Relaxed structures from a DFT study of CH2CHCC adsorbed on Ru(10-15)

They can include metastable forms and reference structures, such as a clean host or a free molecule. Learned potentials proposed many of the starting structures, and made any amorphous part.

A slab (C4H3Ru80), relaxed in rev-vdW-DF2 with the first 40 atoms held:
87
Lattice="12.5651 0 0 -1.1695 10.7792 0 0 0 22.5" pbc="T T F"
Ru 6.883 0.747 6
Ru 6.591 3.442 6
Ru 6.299 6.136 6
Ru 6.006 8.831 6
Ru 0.308 0.034 6.134
Ru 0.016 2.728 6.134
Ru -0.276 5.423 6.134
Ru -0.569 8.118 6.134
Ru 4.544 1.856 6.804
Ru 4.252 4.551 6.804
Ru 3.96 7.246 6.804
Ru 3.667 9.941 6.804
Ru 10.535 1.143 6.937
Ru 10.242 3.838 6.937
Ru 9.95 6.533 6.937
Ru 9.657 9.227 6.937
Ru 2.498 0.271 7.607
Ru 2.205 2.966 7.607
Ru 1.913 5.661 7.607
Ru 1.621 8.355 7.607
Ru 8.196 2.252 7.741
Ru 7.903 4.947 7.741
Ru 7.611 7.642 7.741
Ru 7.318 10.337 7.741
Ru 0.159 1.381 8.411
Ru -0.134 4.075 8.411
Ru -0.426 6.77 8.411
Ru -0.718 9.465 8.411
Ru 6.149 0.667 8.544
Ru 5.857 3.362 8.544
Ru 5.564 6.057 8.544
Ru 5.272 8.752 8.544
Ru 10.385 2.49 9.214
Ru 10.092 5.185 9.214
Ru 9.8 7.88 9.214
Ru 9.508 10.574 9.214
Ru 3.81 1.777 9.348
Ru 3.518 4.471 9.348
Ru 3.225 7.166 9.348
Ru 2.933 9.861 9.348
Ru 8.35 0.903 10.008
Ru 8.04 3.592 10.009
Ru 7.737 6.288 9.99
Ru 7.467 8.989 10.019
Ru 1.768 0.194 10.116
Ru 1.48 2.886 10.111
Ru 1.183 5.579 10.126
Ru 0.891 8.277 10.118
Ru 5.996 2.004 10.799
Ru 5.717 4.718 10.803
Ru 5.421 7.396 10.803
Ru 5.12 10.107 10.796
Ru 11.965 1.31 10.945
Ru 11.395 6.703 10.942
Ru 11.108 9.37 10.947
Ru 11.679 4.008 10.956
Ru 3.929 0.432 11.64
Ru 3.642 3.119 11.644
Ru 3.336 5.821 11.646
Ru 3.053 8.51 11.647
Ru 9.625 2.409 11.74
Ru 9.357 5.036 11.712
Ru 9.057 7.847 11.723
Ru 8.753 10.485 11.738
Ru 1.568 1.537 12.324
Ru 1.319 4.204 12.327
Ru 1.008 6.913 12.325
Ru 0.744 9.656 12.322
Ru 7.558 0.82 12.473
Ru 7.235 3.475 12.478
Ru 6.65 8.932 12.477
Ru 6.955 6.207 12.607
Ru 11.9 2.656 13.099
Ru 11.579 5.374 13.13
Ru 11.029 10.76 13.086
Ru 5.312 1.933 13.237
Ru 5.018 4.632 13.234
C 8.875 6.364 13.186
Ru 4.732 7.33 13.237
Ru 11.332 8.078 13.173
Ru 4.433 10.026 13.232
C 10.026 6.513 14.006
C 10.272 7.52 14.998
H 9.442 8.171 15.3
C 11.605 7.826 15.384
H -0.208 7.041 15.483
H -0.788 8.711 15.998

A slab (C4H3Ru80), relaxed in rev-vdW-DF2 with the first 40 atoms held:
87
Lattice="12.5651 0 0 -1.1695 10.7792 0 0 0 22.5" pbc="T T F"
Ru 6.883 0.747 6
Ru 6.591 3.442 6
Ru 6.299 6.136 6
Ru 6.006 8.831 6
Ru 0.308 0.034 6.134
Ru 0.016 2.728 6.134
Ru -0.276 5.423 6.134
Ru -0.569 8.118 6.134
Ru 4.544 1.856 6.804
Ru 4.252 4.551 6.804
Ru 3.96 7.246 6.804
Ru 3.667 9.941 6.804
Ru 10.535 1.143 6.937
Ru 10.242 3.838 6.937
Ru 9.95 6.533 6.937
Ru 9.657 9.227 6.937
Ru 2.498 0.271 7.607
Ru 2.205 2.966 7.607
Ru 1.913 5.661 7.607
Ru 1.621 8.355 7.607
Ru 8.196 2.252 7.741
Ru 7.903 4.947 7.741
Ru 7.611 7.642 7.741
Ru 7.318 10.337 7.741
Ru 0.159 1.381 8.411
Ru -0.134 4.075 8.411
Ru -0.426 6.77 8.411
Ru -0.718 9.465 8.411
Ru 6.149 0.667 8.544
Ru 5.857 3.362 8.544
Ru 5.564 6.057 8.544
Ru 5.272 8.752 8.544
Ru 10.385 2.49 9.214
Ru 10.092 5.185 9.214
Ru 9.8 7.88 9.214
Ru 9.508 10.574 9.214
Ru 3.81 1.777 9.348
Ru 3.518 4.471 9.348
Ru 3.225 7.166 9.348
Ru 2.933 9.861 9.348
Ru 8.342 0.912 10.005
Ru 8.051 3.602 10.009
Ru 7.76 6.294 10.016
Ru 7.469 8.985 10.014
Ru 1.762 0.198 10.113
Ru 1.472 2.878 10.117
Ru 1.183 5.581 10.116
Ru 0.89 8.273 10.119
Ru 6.001 2.017 10.798
Ru 5.709 4.71 10.801
Ru 5.415 7.409 10.799
Ru 5.119 10.101 10.799
Ru 11.684 4.002 10.943
Ru 11.393 6.681 10.913
Ru 11.1 9.396 10.947
Ru 11.965 1.292 10.962
Ru 3.932 0.432 11.633
Ru 3.632 3.116 11.636
Ru 3.338 5.818 11.641
Ru 3.043 8.508 11.643
Ru 9.626 2.409 11.735
Ru 8.751 10.503 11.709
Ru 9.329 5.098 11.817
Ru 9.002 7.816 11.791
Ru 1.568 1.55 12.346
Ru 1.343 4.208 12.322
Ru 1.005 6.91 12.338
Ru 0.728 9.639 12.326
Ru 7.544 0.826 12.47
Ru 7.237 3.503 12.48
Ru 6.914 6.202 12.492
Ru 6.638 8.923 12.477
Ru 11.905 2.697 13.096
Ru 11.601 5.319 13.118
Ru 11.401 8.072 13.105
Ru 11.022 10.688 13.132
Ru 5.31 1.94 13.232
Ru 5.001 4.627 13.233
Ru 4.704 7.333 13.232
Ru 4.426 10.029 13.23
C 9.838 6.308 13.417
C 9.421 7.569 13.831
H 8.713 10.241 14.397
C 9.73 9.946 14.71
C 9.969 8.509 14.761
H 10.059 10.492 15.608
H 10.455 8.096 15.656

A slab (C4H3Ru80), relaxed in rev-vdW-DF2 with the first 40 atoms held:
87
Lattice="12.5651 0 0 -1.1695 10.7792 0 0 0 22.5" pbc="T T F"
Ru 6.883 0.747 6
Ru 6.591 3.442 6
Ru 6.299 6.136 6
Ru 6.006 8.831 6
Ru 0.308 0.034 6.134
Ru 0.016 2.728 6.134
Ru -0.276 5.423 6.134
Ru -0.569 8.118 6.134
Ru 4.544 1.856 6.804
Ru 4.252 4.551 6.804
Ru 3.96 7.246 6.804
Ru 3.667 9.941 6.804
Ru 10.535 1.143 6.937
Ru 10.242 3.838 6.937
Ru 9.95 6.533 6.937
Ru 9.657 9.227 6.937
Ru 2.498 0.271 7.607
Ru 2.205 2.966 7.607
Ru 1.913 5.661 7.607
Ru 1.621 8.355 7.607
Ru 8.196 2.252 7.741
Ru 7.903 4.947 7.741
Ru 7.611 7.642 7.741
Ru 7.318 10.337 7.741
Ru 0.159 1.381 8.411
Ru -0.134 4.075 8.411
Ru -0.426 6.77 8.411
Ru -0.718 9.465 8.411
Ru 6.149 0.667 8.544
Ru 5.857 3.362 8.544
Ru 5.564 6.057 8.544
Ru 5.272 8.752 8.544
Ru 10.385 2.49 9.214
Ru 10.092 5.185 9.214
Ru 9.8 7.88 9.214
Ru 9.508 10.574 9.214
Ru 3.81 1.777 9.348
Ru 3.518 4.471 9.348
Ru 3.225 7.166 9.348
Ru 2.933 9.861 9.348
Ru 8.334 0.9 10.009
Ru 8.031 3.596 9.995
Ru 7.757 6.293 10.017
Ru 7.473 8.991 10.008
Ru 1.77 0.188 10.116
Ru 1.474 2.883 10.123
Ru 1.184 5.579 10.12
Ru 0.888 8.278 10.113
Ru 6.006 2.023 10.805
Ru 5.714 4.701 10.803
Ru 5.411 7.413 10.796
Ru 5.119 10.089 10.799
Ru 11.693 4.002 10.943
Ru 11.389 6.691 10.934
Ru 11.973 1.313 10.955
Ru 11.089 9.389 10.956
Ru 3.933 0.425 11.646
Ru 3.635 3.123 11.642
Ru 3.344 5.815 11.648
Ru 3.05 8.513 11.64
Ru 9.65 2.352 11.715
Ru 9.351 5.155 11.722
Ru 9.044 7.795 11.718
Ru 8.747 10.496 11.737
Ru 1.618 1.507 12.33
Ru 1.296 4.227 12.333
Ru 1.015 6.937 12.325
Ru 0.688 9.614 12.333
Ru 7.529 0.782 12.477
Ru 6.938 6.24 12.475
Ru 6.679 8.905 12.473
Ru 7.265 3.518 12.608
Ru 11.872 2.676 13.135
Ru 11.326 8.045 13.107
Ru 11.025 10.744 13.096
Ru 5.318 1.941 13.235
C 9.191 3.705 13.206
Ru 5.026 4.636 13.236
Ru 11.643 5.362 13.18
Ru 4.726 7.332 13.232
Ru 4.435 10.021 13.235
C 10.332 3.775 14.039
H 9.455 6.395 14.627
C 10.785 4.715 15.044
C 10.448 6.107 14.984
H 11.51 4.373 15.788
H 10.884 6.753 15.751

A slab (C4H3Ru80), relaxed in rev-vdW-DF2 with the first 40 atoms held:
87
Lattice="12.5651 0 0 -1.1695 10.7792 0 0 0 22.5" pbc="T T F"
Ru 6.883 0.747 6
Ru 6.591 3.442 6
Ru 6.299 6.136 6
Ru 6.006 8.831 6
Ru 0.308 0.034 6.134
Ru 0.016 2.728 6.134
Ru -0.276 5.423 6.134
Ru -0.569 8.118 6.134
Ru 4.544 1.856 6.804
Ru 4.252 4.551 6.804
Ru 3.96 7.246 6.804
Ru 3.667 9.941 6.804
Ru 10.535 1.143 6.937
Ru 10.242 3.838 6.937
Ru 9.95 6.533 6.937
Ru 9.657 9.227 6.937
Ru 2.498 0.271 7.607
Ru 2.205 2.966 7.607
Ru 1.913 5.661 7.607
Ru 1.621 8.355 7.607
Ru 8.196 2.252 7.741
Ru 7.903 4.947 7.741
Ru 7.611 7.642 7.741
Ru 7.318 10.337 7.741
Ru 0.159 1.381 8.411
Ru -0.134 4.075 8.411
Ru -0.426 6.77 8.411
Ru -0.718 9.465 8.411
Ru 6.149 0.667 8.544
Ru 5.857 3.362 8.544
Ru 5.564 6.057 8.544
Ru 5.272 8.752 8.544
Ru 10.385 2.49 9.214
Ru 10.092 5.185 9.214
Ru 9.8 7.88 9.214
Ru 9.508 10.574 9.214
Ru 3.81 1.777 9.348
Ru 3.518 4.471 9.348
Ru 3.225 7.166 9.348
Ru 2.933 9.861 9.348
Ru 8.342 0.909 10.004
Ru 8.053 3.599 10.013
Ru 7.743 6.288 9.996
Ru 7.471 8.985 10.022
Ru 1.763 0.2 10.109
Ru 1.477 2.884 10.116
Ru 1.181 5.586 10.112
Ru 0.887 8.279 10.114
Ru 5.996 2.005 10.797
Ru 5.708 4.712 10.803
Ru 5.419 7.398 10.8
Ru 5.115 10.105 10.795
Ru 11.97 1.294 10.948
Ru 11.403 6.675 10.938
Ru 11.671 3.992 10.95
Ru 11.103 9.389 10.954
Ru 3.93 0.43 11.635
Ru 3.638 3.117 11.638
Ru 3.341 5.808 11.638
Ru 3.052 8.507 11.645
Ru 9.625 2.406 11.74
Ru 9.026 7.839 11.746
Ru 8.748 10.502 11.716
Ru 9.364 5.06 11.77
Ru 1.584 1.548 12.335
Ru 1.29 4.231 12.324
Ru 1.012 6.931 12.337
Ru 0.737 9.646 12.325
Ru 7.552 0.819 12.471
Ru 7.229 3.47 12.48
Ru 6.637 8.94 12.476
Ru 6.912 6.191 12.592
Ru 11.904 2.66 13.095
Ru 11.662 5.32 13.111
Ru 11.41 8.064 13.125
Ru 11.047 10.693 13.141
Ru 5.306 1.933 13.235
Ru 5.003 4.619 13.242
Ru 4.712 7.328 13.234
Ru 4.427 10.028 13.231
C 8.829 6.328 13.261
C 9.425 7.461 13.783
H 8.962 10.143 14.494
C 9.985 8.262 14.799
C 9.955 9.733 14.763
H 10.312 7.766 15.723
H 10.367 10.195 15.672

A slab (C4H3Ru80), relaxed in rev-vdW-DF2 with the first 40 atoms held:
87
Lattice="12.5651 0 0 -1.1695 10.7792 0 0 0 22.5" pbc="T T F"
Ru 6.883 0.747 6
Ru 6.591 3.442 6
Ru 6.299 6.136 6
Ru 6.006 8.831 6
Ru 0.308 0.034 6.134
Ru 0.016 2.728 6.134
Ru -0.276 5.423 6.134
Ru -0.569 8.118 6.134
Ru 4.544 1.856 6.804
Ru 4.252 4.551 6.804
Ru 3.96 7.246 6.804
Ru 3.667 9.941 6.804
Ru 10.535 1.143 6.937
Ru 10.242 3.838 6.937
Ru 9.95 6.533 6.937
Ru 9.657 9.227 6.937
Ru 2.498 0.271 7.607
Ru 2.205 2.966 7.607
Ru 1.913 5.661 7.607
Ru 1.621 8.355 7.607
Ru 8.196 2.252 7.741
Ru 7.903 4.947 7.741
Ru 7.611 7.642 7.741
Ru 7.318 10.337 7.741
Ru 0.159 1.381 8.411
Ru -0.134 4.075 8.411
Ru -0.426 6.77 8.411
Ru -0.718 9.465 8.411
Ru 6.149 0.667 8.544
Ru 5.857 3.362 8.544
Ru 5.564 6.057 8.544
Ru 5.272 8.752 8.544
Ru 10.385 2.49 9.214
Ru 10.092 5.185 9.214
Ru 9.8 7.88 9.214
Ru 9.508 10.574 9.214
Ru 3.81 1.777 9.348
Ru 3.518 4.471 9.348
Ru 3.225 7.166 9.348
Ru 2.933 9.861 9.348
Ru 8.347 0.902 10.007
Ru 8.06 3.601 10.007
Ru 7.753 6.294 10.02
Ru 7.474 8.992 10.004
Ru 1.769 0.195 10.118
Ru 1.478 2.892 10.128
Ru 1.156 5.583 10.105
Ru 0.893 8.277 10.126
Ru 6.002 2.02 10.793
Ru 5.704 4.695 10.788
Ru 5.402 7.409 10.815
Ru 5.127 10.091 10.796
Ru 11.966 1.301 10.936
Ru 11.683 3.999 10.934
Ru 11.383 6.689 10.926
Ru 11.09 9.387 10.931
Ru 3.638 3.114 11.633
Ru 3.378 5.808 11.575
Ru 3.051 8.518 11.644
Ru 3.925 0.426 11.656
Ru 9.624 2.399 11.744
Ru 8.754 10.492 11.743
Ru 9.305 5.099 11.764
Ru 9.017 7.797 11.755
Ru 1.57 1.547 12.334
Ru 0.696 9.623 12.329
Ru 1.266 4.188 12.417
Ru 0.955 6.996 12.415
Ru 7.551 0.817 12.47
Ru 7.304 3.491 12.463
Ru 6.956 6.218 12.473
Ru 6.719 8.924 12.468
Ru 11.882 2.66 13.082
Ru 11.457 5.336 13.083
Ru 11.279 8.042 13.074
Ru 11.013 10.743 13.077
Ru 5.329 1.926 13.222
Ru 4.451 10.006 13.226
Ru 5.055 4.573 13.32
C 2.238 5.761 13.323
Ru 4.673 7.356 13.287
C 3.416 5.882 14.125
C 3.828 4.942 15.12
H 3.119 4.16 15.415
C 5.191 4.854 15.516
H 5.805 5.752 15.617
H 5.488 4.02 16.154
